Relaxed structures from a DFT study of these cases:
- tris(acetylacetonato)ruthenium adsorbed on AlN(0001), with NH2 on three in four of the top Al atoms and NH3 on the rest
- the reaction N-H* + Ru(acac)3 → N-Ru(acac)2* + Hacac (Ru(acac)3 = tris(acetylacetonato)ruthenium) on AlN(0001), with NH2 on three in four of the top Al atoms and NH3 on the rest

They can include metastable forms and reference structures, such as a clean host or a free molecule. Learned potentials proposed many of the starting structures, and made any amorphous part.

A slab (Al48C15H57N60O6Ru, net moment 1 μB), relaxed in r2SCAN+rVV10 with the first 57 atoms held:
187
Lattice="10.7517 0 0 -5.3759 9.3113 0 0 0 35" pbc="T T F"
H 1.787 0.009 6
H -0.886 1.552 6
H 1.786 3.095 6
H 7.163 3.113 6
H 4.49 4.656 6
H 1.787 6.216 6
H 7.163 6.199 6
H -0.885 7.759 6
H 1.787 9.303 6
N 7.169 0.002 7.022
N 4.48 1.552 7.023
N 9.854 1.552 7.022
N 1.793 3.106 7.022
N 7.169 3.103 7.022
N -0.896 4.656 7.023
N 4.478 4.656 7.022
N -3.583 6.209 7.023
N 1.793 6.206 7.022
N -0.897 7.76 7.023
N 4.48 7.759 7.023
N -3.583 9.31 7.023
Al 3.621 0.063 7.587
Al 0.896 1.552 7.617
Al 6.199 1.552 7.587
Al 3.62 3.04 7.587
Al -1.755 3.167 7.587
Al 0.823 4.656 7.587
Al 6.272 4.656 7.617
Al -1.755 6.144 7.587
Al 3.62 6.271 7.587
Al 0.896 7.76 7.617
Al 6.199 7.759 7.587
Al 3.621 9.248 7.587
N 3.584 0 9.482
N 8.96 0 9.482
N 0.896 1.552 9.482
N 6.272 1.552 9.482
N -1.792 3.104 9.482
N 3.584 3.104 9.482
N 0.896 4.656 9.482
N 6.272 4.656 9.482
N -1.792 6.208 9.482
N 3.584 6.208 9.482
N -4.48 7.759 9.482
N 0.896 7.759 9.482
Al 1.792 0 10.07
Al 7.168 0 10.07
Al -0.896 1.552 10.07
Al 4.48 1.552 10.07
Al 1.792 3.104 10.07
Al 7.168 3.104 10.07
Al -0.896 4.656 10.07
Al 4.48 4.656 10.07
Al -3.584 6.208 10.07
Al 1.792 6.208 10.07
Al -0.896 7.759 10.07
Al 4.48 7.759 10.07
N 1.789 0.007 11.948
N 1.788 3.099 11.948
N 4.485 4.654 11.947
N 1.79 6.214 11.948
N 7.165 6.202 11.947
N -0.89 7.76 11.947
N 7.166 0 11.954
N -0.893 1.551 11.953
N 4.482 1.552 11.957
N 7.168 3.106 11.954
N -0.896 4.653 11.957
N 4.479 7.762 11.957
Al 8.955 0.006 12.572
Al 0.893 1.553 12.586
Al 6.277 1.554 12.572
Al 3.579 3.107 12.559
Al 8.958 3.097 12.572
Al 0.903 4.657 12.557
Al 6.272 4.653 12.582
Al -1.794 6.213 12.555
Al 3.583 6.201 12.555
Al -4.473 7.76 12.553
Al 0.897 7.762 12.583
Al -1.794 9.307 12.558
N 3.574 3.106 14.437
N 0.905 4.662 14.435
N -1.793 6.215 14.43
N 3.587 6.198 14.433
N -4.47 7.759 14.428
N -1.796 9.306 14.435
N 8.953 0 14.461
N 0.89 1.554 14.468
N 6.271 1.559 14.46
N -1.788 3.098 14.46
N 6.272 4.652 14.462
N 0.899 7.763 14.463
Al 4.469 1.55 14.98
Al -0.893 4.664 14.968
Al 4.49 7.753 14.963
Al 7.158 0.004 15.096
Al 9.856 1.543 15.107
Al 1.783 3.105 15.071
Al 7.174 3.111 15.095
Al 4.482 4.647 15.067
Al -3.582 6.21 15.065
Al 1.8 6.216 15.063
Al -0.897 7.758 15.073
Al -3.583 9.31 15.074
N 7.027 0.042 16.942
N 1.83 0.05 16.933
N 4.382 1.557 16.918
N 1.703 3.152 16.936
N 7.27 3.202 16.94
N 4.5 4.55 16.93
N -0.827 4.731 16.898
N 7.12 6.207 16.927
N 1.879 6.286 16.927
N -0.86 7.703 16.938
N 4.538 7.67 16.895
N 9.889 1.425 16.952
H 0.953 0.469 17.246
H 3.496 1.091 17.197
H 4.4 2.54 17.235
H 0.024 4.225 17.201
H 7.217 5.229 17.211
H -0.783 5.728 17.181
H 5.383 7.134 17.172
H 3.676 7.194 17.207
H -0.06 8.269 17.229
H 5.174 1.037 17.303
H 1.654 2.224 17.343
H 2.543 3.545 17.348
H -1.659 4.309 17.312
H 5.343 4.961 17.314
H 1.073 6.771 17.308
H 4.594 8.613 17.286
H 7.178 0.926 17.408
H 7.99 2.666 17.406
H 3.755 5.074 17.377
H 1.828 5.368 17.357
H -2.832 6.657 17.359
H -1.645 8.16 17.388
H -3.538 8.458 17.391
H 9.092 1.07 17.461
H -0.379 2.084 17.547
H 6.449 3.225 17.529
H 2.044 8.619 17.515
H 2.633 7.227 19.217
H 0.981 4.223 19.299
H 6.28 5.627 19.382
H 0.156 5.786 19.553
H 5.341 4.138 19.679
H -2.152 5.651 19.732
H 4.323 7.465 19.665
C 0.361 4.807 19.984
C -2.138 4.646 20.133
C 6.109 4.804 20.075
C 3.323 7.3 20.065
C -0.892 4.049 20.307
C 7.364 4.037 20.364
O 8.655 0.289 20.548
H 3.293 6.349 20.596
O -0.69 2.857 20.744
O 7.193 2.866 20.828
H 0.934 4.932 20.907
H 5.735 5.21 21.02
C 2.945 8.445 20.957
Ru 8.665 1.894 21.798
C 2.222 8.164 22.131
H 1.971 7.126 22.306
O 10.153 0.936 22.715
O 7.341 1.04 23.032
O 8.674 3.465 23.026
C 1.728 9.093 23.041
H 1.942 0.5 23.28
C 0.092 1.479 23.642
C -1.18 3.627 23.919
H -1.332 5.749 23.991
H -0.159 9.11 24.02
C 1.251 0.649 24.112
C -0.143 2.734 24.219
H 0.705 7.565 24.176
C 0.822 8.646 24.151
H -4.481 8.974 24.413
C -1.304 4.911 24.69
H 1.783 1.113 24.94
H 0.54 3.037 25
H 1.217 8.997 25.105
H -2.253 4.916 25.231
H -0.489 5.05 25.397

A slab (Al48C15H57N60O6Ru, net moment 1 μB), relaxed in r2SCAN+rVV10 with the first 57 atoms held:
187
Lattice="10.7517 0 0 -5.3759 9.3113 0 0 0 35" pbc="T T F"
H 1.787 0.009 6
H -0.886 1.552 6
H 1.786 3.095 6
H 7.163 3.113 6
H 4.49 4.656 6
H 1.787 6.216 6
H 7.163 6.199 6
H -0.885 7.759 6
H 1.787 9.303 6
N 7.169 0.002 7.022
N 4.48 1.552 7.023
N 9.854 1.552 7.022
N 1.793 3.106 7.022
N 7.169 3.103 7.022
N -0.896 4.656 7.023
N 4.478 4.656 7.022
N -3.583 6.209 7.023
N 1.793 6.206 7.022
N -0.897 7.76 7.023
N 4.48 7.759 7.023
N -3.583 9.31 7.023
Al 3.621 0.063 7.587
Al 0.896 1.552 7.617
Al 6.199 1.552 7.587
Al 3.62 3.04 7.587
Al -1.755 3.167 7.587
Al 0.823 4.656 7.587
Al 6.272 4.656 7.617
Al -1.755 6.144 7.587
Al 3.62 6.271 7.587
Al 0.896 7.76 7.617
Al 6.199 7.759 7.587
Al 3.621 9.248 7.587
N 3.584 0 9.482
N 8.96 0 9.482
N 0.896 1.552 9.482
N 6.272 1.552 9.482
N -1.792 3.104 9.482
N 3.584 3.104 9.482
N 0.896 4.656 9.482
N 6.272 4.656 9.482
N -1.792 6.208 9.482
N 3.584 6.208 9.482
N -4.48 7.759 9.482
N 0.896 7.759 9.482
Al 1.792 0 10.07
Al 7.168 0 10.07
Al -0.896 1.552 10.07
Al 4.48 1.552 10.07
Al 1.792 3.104 10.07
Al 7.168 3.104 10.07
Al -0.896 4.656 10.07
Al 4.48 4.656 10.07
Al -3.584 6.208 10.07
Al 1.792 6.208 10.07
Al -0.896 7.759 10.07
Al 4.48 7.759 10.07
N 1.79 0.007 11.945
N 7.162 6.204 11.946
N -0.888 7.757 11.946
N -0.893 1.549 11.953
N 4.481 1.554 11.958
N 1.786 3.103 11.951
N 7.169 3.108 11.951
N -0.894 4.654 11.957
N 4.483 4.652 11.951
N 1.794 6.212 11.951
N 4.477 7.758 11.958
N 1.787 9.309 11.952
Al -1.797 6.211 12.55
Al 8.953 0.002 12.565
Al 0.896 1.554 12.583
Al 6.279 1.556 12.567
Al 3.575 3.107 12.565
Al 8.96 3.098 12.567
Al 0.903 4.662 12.569
Al 6.27 4.654 12.581
Al 3.584 6.199 12.569
Al -4.475 7.764 12.553
Al 0.899 7.758 12.584
Al -1.793 9.305 12.551
N 3.564 3.1 14.448
N -1.803 6.211 14.423
N -4.472 7.771 14.429
N -1.79 9.3 14.426
N 3.57 9.306 14.449
N 0.897 1.554 14.462
N 6.276 1.564 14.453
N -1.783 3.097 14.452
N 0.903 4.675 14.454
N 6.27 4.655 14.46
N 3.595 6.192 14.455
N 0.899 7.756 14.464
Al 4.473 1.546 14.964
Al -0.898 4.666 14.972
Al 4.486 7.758 14.97
Al 1.802 0.006 15.065
Al 7.154 0.003 15.091
Al 9.856 1.535 15.081
Al 1.77 3.113 15.087
Al 7.18 3.115 15.09
Al 4.484 4.63 15.084
Al 1.81 6.223 15.102
Al 7.161 6.215 15.053
Al -0.897 7.749 15.056
N 1.882 0.09 16.934
N 7.009 0.06 16.937
N 9.909 1.389 16.923
N 4.429 1.479 16.894
N 1.594 3.166 16.93
N 7.301 3.226 16.936
N 4.544 4.439 16.925
N -0.928 4.76 16.904
N 7.062 6.24 16.916
N 1.941 6.355 16.941
N -0.866 7.644 16.915
N 4.583 7.756 16.903
H 1.03 0.559 17.241
H 5.228 0.905 17.195
H 3.535 1.029 17.18
H -1.819 4.363 17.224
H 7.082 5.268 17.225
H -0.867 5.765 17.178
H 5.425 7.204 17.164
H -0.027 8.124 17.235
H 4.69 8.732 17.21
H 4.517 2.435 17.256
H -0.143 4.219 17.276
H 3.723 7.355 17.288
H 7.215 0.927 17.412
H -0.298 2.093 17.405
H 7.963 2.646 17.429
H 1.79 4.036 17.407
H 3.683 4.235 17.413
H -2.878 6.65 17.364
H -1.62 8.143 17.371
H -3.539 8.495 17.385
H 9.092 1.144 17.46
H 1.923 2.4 17.503
H 6.441 3.311 17.463
H 5.069 5.1 17.48
H 2.598 5.786 17.455
H 1.141 6.515 17.539
H 1.985 8.586 17.471
H 5.97 6.266 19.128
H 0.234 9.238 19.172
H -0.484 3.18 19.339
H 0.577 1.759 19.51
H -1.478 8.992 19.615
H 5.683 4.658 19.773
C 0.064 2.561 20.045
C -0.461 9.099 19.998
C 5.881 5.694 20.056
O 3.576 5.882 20.491
H 4.931 0.682 20.628
O 0.993 4.661 20.577
H 6.836 5.758 20.576
O 1.133 7.494 20.645
H -0.646 2.089 20.729
C 1.034 3.408 20.821
C -0.053 7.909 20.817
C 4.753 6.209 20.893
C 1.872 2.768 21.745
Ru 1.982 5.993 21.703
H -1.964 7.829 21.743
H 1.812 1.687 21.769
C -0.973 7.393 21.752
C 5.042 7.011 21.997
H 6.085 7.242 22.164
C 2.744 3.367 22.658
O 2.899 4.623 22.831
C -0.694 6.47 22.753
O 2.859 7.399 22.844
C 4.111 7.606 22.862
O 0.44 5.91 22.964
H 3.421 1.446 23.39
H 4.641 2.736 23.386
C 3.587 2.508 23.557
H -2.696 6.606 23.565
H 9.521 0.261 23.677
H -1.938 5.002 23.658
C -1.76 6.077 23.734
C 4.578 8.593 23.893
H 5.662 8.684 23.915
H 3.373 2.752 24.599
H -1.41 6.271 24.75
H 4.214 8.291 24.876

A slab (Al48C15H57N60O6Ru, net moment 1 μB), relaxed in r2SCAN+rVV10 with the first 57 atoms held:
187
Lattice="10.7517 0 0 -5.3759 9.3113 0 0 0 35" pbc="T T F"
H 1.787 0.009 6
H -0.886 1.552 6
H 1.786 3.095 6
H 7.163 3.113 6
H 4.49 4.656 6
H 1.787 6.216 6
H 7.163 6.199 6
H -0.885 7.759 6
H 1.787 9.303 6
N 7.169 0.002 7.022
N 4.48 1.552 7.023
N 9.854 1.552 7.022
N 1.793 3.106 7.022
N 7.169 3.103 7.022
N -0.896 4.656 7.023
N 4.478 4.656 7.022
N -3.583 6.209 7.023
N 1.793 6.206 7.022
N -0.897 7.76 7.023
N 4.48 7.759 7.023
N -3.583 9.31 7.023
Al 3.621 0.063 7.587
Al 0.896 1.552 7.617
Al 6.199 1.552 7.587
Al 3.62 3.04 7.587
Al -1.755 3.167 7.587
Al 0.823 4.656 7.587
Al 6.272 4.656 7.617
Al -1.755 6.144 7.587
Al 3.62 6.271 7.587
Al 0.896 7.76 7.617
Al 6.199 7.759 7.587
Al 3.621 9.248 7.587
N 3.584 0 9.482
N 8.96 0 9.482
N 0.896 1.552 9.482
N 6.272 1.552 9.482
N -1.792 3.104 9.482
N 3.584 3.104 9.482
N 0.896 4.656 9.482
N 6.272 4.656 9.482
N -1.792 6.208 9.482
N 3.584 6.208 9.482
N -4.48 7.759 9.482
N 0.896 7.759 9.482
Al 1.792 0 10.07
Al 7.168 0 10.07
Al -0.896 1.552 10.07
Al 4.48 1.552 10.07
Al 1.792 3.104 10.07
Al 7.168 3.104 10.07
Al -0.896 4.656 10.07
Al 4.48 4.656 10.07
Al -3.584 6.208 10.07
Al 1.792 6.208 10.07
Al -0.896 7.759 10.07
Al 4.48 7.759 10.07
N 1.789 0.005 11.947
N -0.89 1.552 11.948
N 7.164 3.11 11.947
N 7.163 6.204 11.948
N -0.889 7.758 11.948
N 1.789 9.305 11.947
N 4.479 1.554 11.957
N 1.79 3.103 11.953
N -0.894 4.657 11.957
N 4.482 4.655 11.954
N 1.792 6.211 11.953
N 4.479 7.757 11.958
Al 8.957 0.004 12.556
Al 0.898 1.554 12.582
Al 6.279 1.552 12.555
Al 3.579 3.109 12.57
Al 8.956 3.1 12.553
Al 0.903 4.659 12.571
Al 6.27 4.657 12.584
Al -1.798 6.213 12.558
Al 3.581 6.201 12.573
Al -4.474 7.761 12.56
Al 0.898 7.756 12.586
Al -1.794 9.304 12.555
N 8.958 0.006 14.432
N 6.282 1.55 14.431
N 8.954 3.1 14.428
N -1.803 6.213 14.437
N -4.473 7.767 14.439
N -1.793 9.3 14.431
N 0.9 1.556 14.462
N 3.578 3.102 14.459
N 0.898 4.664 14.458
N 6.269 4.659 14.465
N 3.586 6.201 14.462
N 0.899 7.754 14.467
Al 4.488 1.541 14.963
Al -0.906 4.654 14.966
Al 4.48 7.767 14.974
Al 1.798 0.009 15.069
Al 7.17 0.001 15.076
Al 9.853 1.553 15.062
Al 1.782 3.109 15.094
Al 7.17 3.103 15.071
Al 4.483 4.646 15.095
Al 1.799 6.213 15.11
Al 7.158 6.211 15.076
Al -0.892 7.753 15.065
N 7.112 0.013 16.937
N 1.875 0.082 16.934
N -0.878 1.522 16.924
N 4.527 1.467 16.894
N 1.652 3.148 16.941
N 7.2 3.157 16.936
N 4.519 4.514 16.942
N -0.992 4.674 16.9
N 7.067 6.258 16.941
N -0.887 7.671 16.927
N 4.536 7.843 16.905
N 1.877 6.294 16.953
H 5.373 0.937 17.182
H 3.665 0.999 17.219
H -0.076 2.086 17.213
H 6.315 3.581 17.223
H -1.876 4.212 17.187
H -0.975 5.662 17.201
H 5.382 7.344 17.227
H 4.579 8.844 17.169
H 1.089 0.591 17.323
H 9.085 1.998 17.348
H 4.584 2.421 17.256
H -0.198 4.163 17.291
H 3.699 7.434 17.324
H -0.057 8.093 17.331
H -1.647 8.197 17.345
H 1.808 8.357 17.258
H 7.898 0.468 17.388
H 7.178 2.242 17.375
H 1.781 4.032 17.415
H 3.666 4.216 17.395
H 7.015 5.332 17.351
H -2.857 6.66 17.368
H -3.569 8.481 17.373
H 2.018 2.404 17.519
H 4.951 5.224 17.52
H 2.593 5.808 17.472
H 1.074 6.405 17.557
H 10.142 0.431 19.065
H -1.132 6.609 19.156
H 3.514 2.658 19.329
H 5.286 2.83 19.406
H 5.815 8.422 19.589
H -1.904 5.099 19.726
C 5.169 9.227 19.944
C 4.365 2.796 19.992
C -1.383 6.009 20.029
O 3.613 7.514 20.388
H 0.379 0.64 20.509
O 3.127 4.723 20.545
O 0.862 6.431 20.605
H 4.438 1.935 20.661
H -2.075 6.582 20.654
C 4.194 4.062 20.783
C -0.149 5.696 20.826
C 4.062 8.655 20.773
Ru 2.601 6.318 21.64
H 6.053 3.741 21.732
C 5.194 4.401 21.704
H -1.147 4.108 21.822
C -0.226 4.676 21.795
C 8.953 0.083 21.852
H 9.389 1.062 22.001
C 5.197 5.471 22.603
O 1.962 7.888 22.723
C 2.53 9.023 22.709
C 0.71 4.418 22.789
O 4.256 6.319 22.76
O 1.817 5.042 22.957
H 6.845 6.649 23.261
H 6.315 0.921 23.442
H 7.13 4.902 23.392
C 6.384 5.687 23.498
C 7.357 0.707 23.691
H 7.919 1.639 23.688
H 1.216 2.583 23.741
H -0.533 2.894 23.688
C 0.445 3.354 23.814
H 6.052 5.741 24.536
H 7.366 0.276 24.693
H 0.519 3.786 24.813

A slab (Al48C15H57N60O6Ru, net moment 1 μB), relaxed in r2SCAN+rVV10 with the first 57 atoms held:
187
Lattice="10.7517 0 0 -5.3759 9.3113 0 0 0 35" pbc="T T F"
H 1.787 0.009 6
H -0.886 1.552 6
H 1.786 3.095 6
H 7.163 3.113 6
H 4.49 4.656 6
H 1.787 6.216 6
H 7.163 6.199 6
H -0.885 7.759 6
H 1.787 9.303 6
N 7.169 0.002 7.022
N 4.48 1.552 7.023
N 9.854 1.552 7.022
N 1.793 3.106 7.022
N 7.169 3.103 7.022
N -0.896 4.656 7.023
N 4.478 4.656 7.022
N -3.583 6.209 7.023
N 1.793 6.206 7.022
N -0.897 7.76 7.023
N 4.48 7.759 7.023
N -3.583 9.31 7.023
Al 3.621 0.063 7.587
Al 0.896 1.552 7.617
Al 6.199 1.552 7.587
Al 3.62 3.04 7.587
Al -1.755 3.167 7.587
Al 0.823 4.656 7.587
Al 6.272 4.656 7.617
Al -1.755 6.144 7.587
Al 3.62 6.271 7.587
Al 0.896 7.76 7.617
Al 6.199 7.759 7.587
Al 3.621 9.248 7.587
N 3.584 0 9.482
N 8.96 0 9.482
N 0.896 1.552 9.482
N 6.272 1.552 9.482
N -1.792 3.104 9.482
N 3.584 3.104 9.482
N 0.896 4.656 9.482
N 6.272 4.656 9.482
N -1.792 6.208 9.482
N 3.584 6.208 9.482
N -4.48 7.759 9.482
N 0.896 7.759 9.482
Al 1.792 0 10.07
Al 7.168 0 10.07
Al -0.896 1.552 10.07
Al 4.48 1.552 10.07
Al 1.792 3.104 10.07
Al 7.168 3.104 10.07
Al -0.896 4.656 10.07
Al 4.48 4.656 10.07
Al -3.584 6.208 10.07
Al 1.792 6.208 10.07
Al -0.896 7.759 10.07
Al 4.48 7.759 10.07
N 1.789 0.007 11.944
N 7.162 6.203 11.946
N -0.888 7.757 11.945
N -0.893 1.549 11.952
N 4.481 1.555 11.959
N 1.787 3.103 11.95
N 7.168 3.109 11.952
N -0.894 4.654 11.958
N 4.484 4.652 11.951
N 1.794 6.213 11.95
N 4.477 7.758 11.959
N 1.788 9.309 11.951
Al -1.793 9.304 12.547
Al 8.953 0.002 12.567
Al 0.896 1.555 12.58
Al 6.28 1.555 12.567
Al 3.576 3.109 12.567
Al 8.96 3.097 12.566
Al 0.904 4.662 12.566
Al 6.27 4.655 12.585
Al -1.798 6.212 12.552
Al 3.584 6.198 12.569
Al -4.474 7.762 12.553
Al 0.9 7.758 12.584
N 0.903 4.675 14.45
N -1.805 6.213 14.426
N -4.472 7.767 14.428
N -1.792 9.299 14.418
N 0.897 1.556 14.459
N 6.279 1.563 14.453
N -1.783 3.096 14.45
N 3.564 3.102 14.451
N 6.271 4.655 14.467
N 3.594 6.19 14.454
N 0.9 7.757 14.464
N 3.572 9.307 14.452
Al 4.474 1.544 14.954
Al -0.897 4.665 14.962
Al 4.485 7.754 14.968
Al 1.801 0.006 15.056
Al 7.156 0.002 15.096
Al 9.86 1.539 15.081
Al 1.768 3.114 15.088
Al 7.181 3.113 15.093
Al 4.485 4.633 15.092
Al 1.809 6.222 15.1
Al 7.16 6.215 15.068
Al -0.897 7.753 15.052
N 1.872 0.103 16.92
N 7.01 0.06 16.941
N 9.879 1.384 16.929
N 4.419 1.481 16.878
N 1.573 3.163 16.93
N 7.285 3.232 16.94
N 4.534 4.447 16.938
N -0.938 4.755 16.891
N 7.056 6.254 16.934
N 1.926 6.351 16.938
N -0.87 7.668 16.914
N 4.574 7.751 16.894
H 1.019 0.571 17.224
H 5.204 0.902 17.202
H 3.516 1.046 17.16
H 4.514 2.44 17.228
H -1.834 4.361 17.204
H -0.876 5.759 17.155
H 5.415 7.208 17.18
H -0.034 8.159 17.23
H 4.675 8.729 17.191
H -0.154 4.212 17.265
H 7.063 5.292 17.267
H 3.717 7.359 17.291
H 7.147 0.929 17.436
H 9.013 1.123 17.379
H 6.414 3.364 17.442
H 1.786 4.018 17.426
H 3.663 4.229 17.402
H -2.887 6.671 17.38
H -1.63 8.175 17.355
H -3.545 8.513 17.383
H -0.401 2.11 17.455
H 1.848 2.374 17.499
H 7.912 2.644 17.467
H 5.032 5.117 17.51
H 2.578 5.792 17.47
H 1.126 6.538 17.527
H 1.968 8.594 17.496
H 10.459 0.25 19.1
H -0.979 6.681 19.137
H 3.377 2.569 19.284
H 5.141 2.47 19.52
H 6.011 8.127 19.535
H -1.897 5.312 19.832
C 5.459 8.974 19.943
C 4.178 2.59 20.019
C -1.269 6.175 20.057
O 3.797 7.37 20.409
H 0.751 0.305 20.516
O 3.113 4.615 20.57
H -1.875 6.871 20.648
H 4.057 1.737 20.694
O 0.987 6.478 20.65
C 4.127 3.872 20.8
C 4.322 8.48 20.786
C -0.059 5.791 20.857
H 5.962 3.407 21.734
C 5.159 4.133 21.71
Ru 2.72 6.242 21.67
H -1.141 4.249 21.842
C -0.192 4.769 21.819
C 3.895 9.254 21.865
H 9.768 0.894 22.008
C 5.254 5.201 22.607
C 2.836 8.949 22.735
C 0.723 4.462 22.818
O 4.385 6.122 22.77
O 2.202 7.85 22.759
O 1.863 5.024 22.992
H 7.02 6.223 23.221
H 7.123 4.462 23.408
C 6.463 5.323 23.491
H 6.663 0.78 23.641
H 8.231 1.621 23.596
C 7.743 0.658 23.732
H -0.611 3.025 23.725
H 1.112 2.593 23.761
C 0.397 3.415 23.843
H 6.145 5.443 24.528
H 7.942 0.294 24.742
H 0.51 3.838 24.842

A slab (Al48C15H57N60O6Ru, net moment 1 μB), relaxed in r2SCAN+rVV10 with the first 57 atoms held:
187
Lattice="10.7517 0 0 -5.3759 9.3113 0 0 0 35" pbc="T T F"
H 1.787 0.009 6
H -0.886 1.552 6
H 1.786 3.095 6
H 7.163 3.113 6
H 4.49 4.656 6
H 1.787 6.216 6
H 7.163 6.199 6
H -0.885 7.759 6
H 1.787 9.303 6
N 7.169 0.002 7.022
N 4.48 1.552 7.023
N 9.854 1.552 7.022
N 1.793 3.106 7.022
N 7.169 3.103 7.022
N -0.896 4.656 7.023
N 4.478 4.656 7.022
N -3.583 6.209 7.023
N 1.793 6.206 7.022
N -0.897 7.76 7.023
N 4.48 7.759 7.023
N -3.583 9.31 7.023
Al 3.621 0.063 7.587
Al 0.896 1.552 7.617
Al 6.199 1.552 7.587
Al 3.62 3.04 7.587
Al -1.755 3.167 7.587
Al 0.823 4.656 7.587
Al 6.272 4.656 7.617
Al -1.755 6.144 7.587
Al 3.62 6.271 7.587
Al 0.896 7.76 7.617
Al 6.199 7.759 7.587
Al 3.621 9.248 7.587
N 3.584 0 9.482
N 8.96 0 9.482
N 0.896 1.552 9.482
N 6.272 1.552 9.482
N -1.792 3.104 9.482
N 3.584 3.104 9.482
N 0.896 4.656 9.482
N 6.272 4.656 9.482
N -1.792 6.208 9.482
N 3.584 6.208 9.482
N -4.48 7.759 9.482
N 0.896 7.759 9.482
Al 1.792 0 10.07
Al 7.168 0 10.07
Al -0.896 1.552 10.07
Al 4.48 1.552 10.07
Al 1.792 3.104 10.07
Al 7.168 3.104 10.07
Al -0.896 4.656 10.07
Al 4.48 4.656 10.07
Al -3.584 6.208 10.07
Al 1.792 6.208 10.07
Al -0.896 7.759 10.07
Al 4.48 7.759 10.07
N 1.789 0.007 11.946
N 7.163 6.203 11.945
N -0.889 7.756 11.946
N -0.892 1.549 11.952
N 4.48 1.554 11.956
N 1.786 3.104 11.951
N 7.17 3.109 11.952
N -0.894 4.655 11.958
N 4.483 4.653 11.95
N 1.794 6.212 11.951
N 4.477 7.759 11.959
N 1.789 9.309 11.951
Al -1.793 9.305 12.549
Al 8.954 0.005 12.57
Al 0.894 1.555 12.584
Al 6.278 1.555 12.564
Al -1.789 3.097 12.569
Al 3.575 3.108 12.564
Al 0.902 4.662 12.569
Al 6.271 4.654 12.581
Al -1.798 6.21 12.555
Al 3.585 6.199 12.568
Al -4.475 7.761 12.552
Al 0.899 7.759 12.581
N 6.275 1.562 14.446
N 3.565 3.101 14.448
N -1.804 6.21 14.432
N -4.472 7.765 14.426
N -1.791 9.299 14.423
N 8.949 -0.001 14.456
N 0.895 1.555 14.463
N -1.779 3.096 14.453
N 0.901 4.677 14.454
N 6.27 4.654 14.459
N 3.597 6.193 14.454
N 0.899 7.758 14.459
Al 4.474 1.546 14.961
Al -0.898 4.664 14.981
Al 4.488 7.759 14.971
Al 1.799 0.002 15.053
Al 7.153 0.004 15.088
Al 9.86 1.541 15.104
Al 1.769 3.113 15.086
Al 7.182 3.111 15.081
Al 4.487 4.631 15.084
Al 1.809 6.225 15.089
Al 7.157 6.211 15.064
Al -0.896 7.751 15.055
N 1.854 0.072 16.917
N 6.991 0.072 16.933
N 9.889 1.392 16.949
N 4.419 1.477 16.891
N 1.595 3.16 16.92
N 7.29 3.216 16.917
N 4.526 4.435 16.932
N -0.949 4.759 16.916
N 7.036 6.234 16.928
N 1.937 6.372 16.932
N -0.866 7.665 16.919
N 4.563 7.747 16.904
H 0.994 0.537 17.213
H 5.214 0.904 17.206
H 3.522 1.032 17.166
H -1.85 4.378 17.23
H 7.055 5.265 17.245
H -0.878 5.762 17.185
H 5.397 7.19 17.185
H -0.043 8.179 17.232
H 4.665 8.719 17.225
H 4.503 2.432 17.254
H -0.185 4.205 17.31
H 3.688 7.346 17.257
H -1.64 8.159 17.349
H 7.197 0.956 17.377
H 7.96 2.675 17.443
H 6.435 3.333 17.442
H 1.732 4.011 17.444
H 3.644 4.199 17.368
H 2.543 5.734 17.426
H -2.917 6.653 17.392
H -3.577 8.472 17.359
H 9.065 1.105 17.456
H -0.35 2.071 17.497
H 1.824 2.375 17.511
H 5.008 5.115 17.506
H 1.111 6.528 17.495
H 1.987 8.619 17.481
H 2.382 0.903 19.075
H -1.328 7.016 19.318
H 6.388 1.574 19.508
H 5.533 3.143 19.453
H 2.997 2.461 19.637
H 6.737 5.102 19.807
H -3.008 7.186 19.871
C 2.669 1.474 19.967
C 6.199 2.51 20.037
C -2.018 6.822 20.146
C 7.596 4.589 20.22
H 3.494 0.952 20.449
C 7.493 3.194 20.371
C -2.02 5.357 20.463
O 0.641 2.503 20.553
O 8.416 2.428 20.792
C 1.488 1.616 20.878
O -0.91 4.92 20.943
H 5.7 2.253 20.976
H -1.645 7.373 21.012
Ru -0.779 3.148 21.851
C 1.376 0.734 21.97
H 2.164 0.001 22.081
C 0.314 0.656 22.865
O -0.684 1.459 22.919
O 0.762 3.878 22.883
O -2.174 3.791 23.123
H 4.762 8.245 23.701
H 2.395 5.741 23.77
H -4.217 8.233 23.838
C 0.606 4.601 23.924
C -5.105 8.861 23.878
C -1.895 4.52 24.132
H 6.892 5.33 24.278
C -0.615 4.929 24.527
C 1.887 5.12 24.511
H 2.55 4.281 24.732
C 7.661 4.934 24.943
H -5.209 9.288 24.877
H 7.237 4.055 25.435
H -0.562 5.554 25.408
H 1.723 5.701 25.415
H -2.84 5.675 25.699
